Relaxed crystal structures

NdO(OH) (P21), relaxed in r2SCAN:
{"group": "P2_1", "cell": {"a": 4.393, "b": 3.834, "c": 6.258, "beta": 107.81}, "sites": [["Nd", "2a", 0.1687, 0, 0.3084], ["O", "2a", 0.2607, 0.4982, 0.5398], ["O", "2a", 0.2607, 0.4887, 0.0566], ["H", "2a", 0.4667, 0.5743, 0.0547]]}

MgSiO2(OH)2 (Pm), relaxed in r2SCAN:
{"group": "Pm", "cell": {"a": 4.303, "b": 2.82, "c": 4.754, "beta": 87}, "sites": [["Mg", "1a", 0.275, 0, 0], ["Si", "1b", 0.7269, 0.5, 0.4997], ["O", "1a", 0.5173, 0, 0.3671], ["O", "1a", 0.9865, 0, 0.6231], ["H", "1a", 0.1961, 0, 0.5121], ["O", "1b", 0.5348, 0.5, 0.8171], ["O", "1b", 0.9683, 0.5, 0.1735], ["H", "1b", 0.8017, 0.5, 0.0276]]}

BeHBO3 (Cc), relaxed in r2SCAN:
{"group": "Cc", "cell": {"a": 8.246, "b": 4.778, "c": 4.269, "beta": 91.37}, "sites": [["B", "4a", 0.165, 0.1557, 0.28], ["Be", "4a", -0.1888, 0.1561, 0.2964], ["O", "4a", 0.1837, 0.1192, 0.6231], ["O", "4a", -0.2182, 0.1517, 0.6616], ["O", "4a", -0.0035, 0.2758, 0.2188], ["H", "4a", -0.0046, 0.3891, 0.0295]]}

HBO2 (Pna21), relaxed in r2SCAN:
{"group": "Pna2_1", "cell": {"a": 4.31, "b": 5.73, "c": 4.376}, "sites": [["B", "4a", 0.0756, 0.1052, 0], ["O", "4a", 0.058, 0.0722, 0.322], ["O", "4a", 0.4105, 0.1596, 0.9144], ["H", "4a", 0.5515, 0.0241, 0.9043]]}

HBO2 (Cc), relaxed in r2SCAN:
{"group": "Cc", "cell": {"a": 5.723, "b": 5.829, "c": 4.234, "beta": 128.85}, "sites": [["B", "4a", 0, -0.1449, 0], ["O", "4a", -0.0693, -0.0913, 0.2802], ["O", "4a", -0.1897, -0.3139, -0.2933], ["H", "4a", -0.1342, -0.2147, 0.3712]]}

HBO2 (R3), relaxed in r2SCAN:
{"group": "R3", "cell": {"a": 6.665, "c": 6.742}, "sites": [["B", "9b", 0.2204, -0.0273, 0.057], ["O", "9b", 0.2426, -0.0524, 0.2657], ["O", "9b", 0.2147, 0.193, 0.0011], ["H", "9b", 0.3679, 0.3389, -0.0087]]}

HBO2 (R3), relaxed in r2SCAN:
{"group": "R3", "cell": {"a": 6.654, "c": 6.946}, "sites": [["B", "9b", 0.1983, -0.0233, 0.05], ["O", "9b", 0.2462, -0.0448, 0.2658], ["O", "9b", 0.2184, 0.1956, 0.0113], ["H", "9b", 0.4674, 0.4655, -0.0156]]}

BeHBO3 (P21), relaxed in r2SCAN:
{"group": "P2_1", "cell": {"a": 4.699, "b": 4.277, "c": 4.769, "beta": 118.91}, "sites": [["B", "2a", 0.3609, 0.28, 0.3404], ["Be", "2a", -0.3459, 0.2914, -0.015], ["O", "2a", 0.4119, 0.6233, 0.354], ["O", "2a", -0.3928, 0.6554, -0.0803], ["O", "2a", 0.0209, 0.2248, 0.297], ["H", "2a", 0.0168, 0.0408, 0.4154]]}

LiHB2O4 (P21), relaxed in r2SCAN:
{"group": "P2_1", "cell": {"a": 4.081, "b": 4.223, "c": 6.554, "beta": 92.46}, "sites": [["B", "2a", 0.0208, 0.75, 0.3637], ["B", "2a", 0.5133, 0.7544, 0.1226], ["Li", "2a", 0.0195, 0.2558, 0.1371], ["O", "2a", 0.1596, -0.0081, 0.5157], ["O", "2a", 0.6608, 0.4967, 0.0007], ["O", "2a", 0.718, 0.097, 0.7358], ["O", "2a", 0.7794, 0.909, 0.2427], ["H", "2a", 0.3896, -0.029, 0.5687]]}

LiHB2O4 (P21), relaxed in r2SCAN:
{"group": "P2_1", "cell": {"a": 4.158, "b": 6.681, "c": 4.119, "beta": 88.43}, "sites": [["B", "2a", 0.7145, 0.615, -0.2578], ["B", "2a", 0.2654, 0.8842, -0.2572], ["Li", "2a", 0.2445, 0.6312, 0.265], ["O", "2a", -0.0193, 0.7575, -0.0805], ["O", "2a", 0.4822, 0.7427, -0.4017], ["O", "2a", 0.1054, 1.0022, 0.4982], ["O", "2a", 0.5779, 0.4977, 0.0071], ["H", "2a", -0.1498, 0.841, 0.0675]]}

LiHB2O4 (Pc), relaxed in r2SCAN:
{"group": "Pc", "cell": {"a": 4.359, "b": 5.899, "c": 4.444, "beta": 96.18}, "sites": [["B", "2a", 0.01, -0.3831, 0], ["B", "2a", 0.4756, 0.1133, 0.4916], ["Li", "2a", -0.0205, 0.1371, -0.0036], ["O", "2a", -0.341, -0.335, -0.0822], ["O", "2a", 0.1508, 0.1696, 0.4188], ["O", "2a", 0.0838, -0.576, -0.1783], ["O", "2a", 0.5702, -0.0692, 0.3074], ["H", "2a", -0.4731, -0.4679, -0.1151]]}
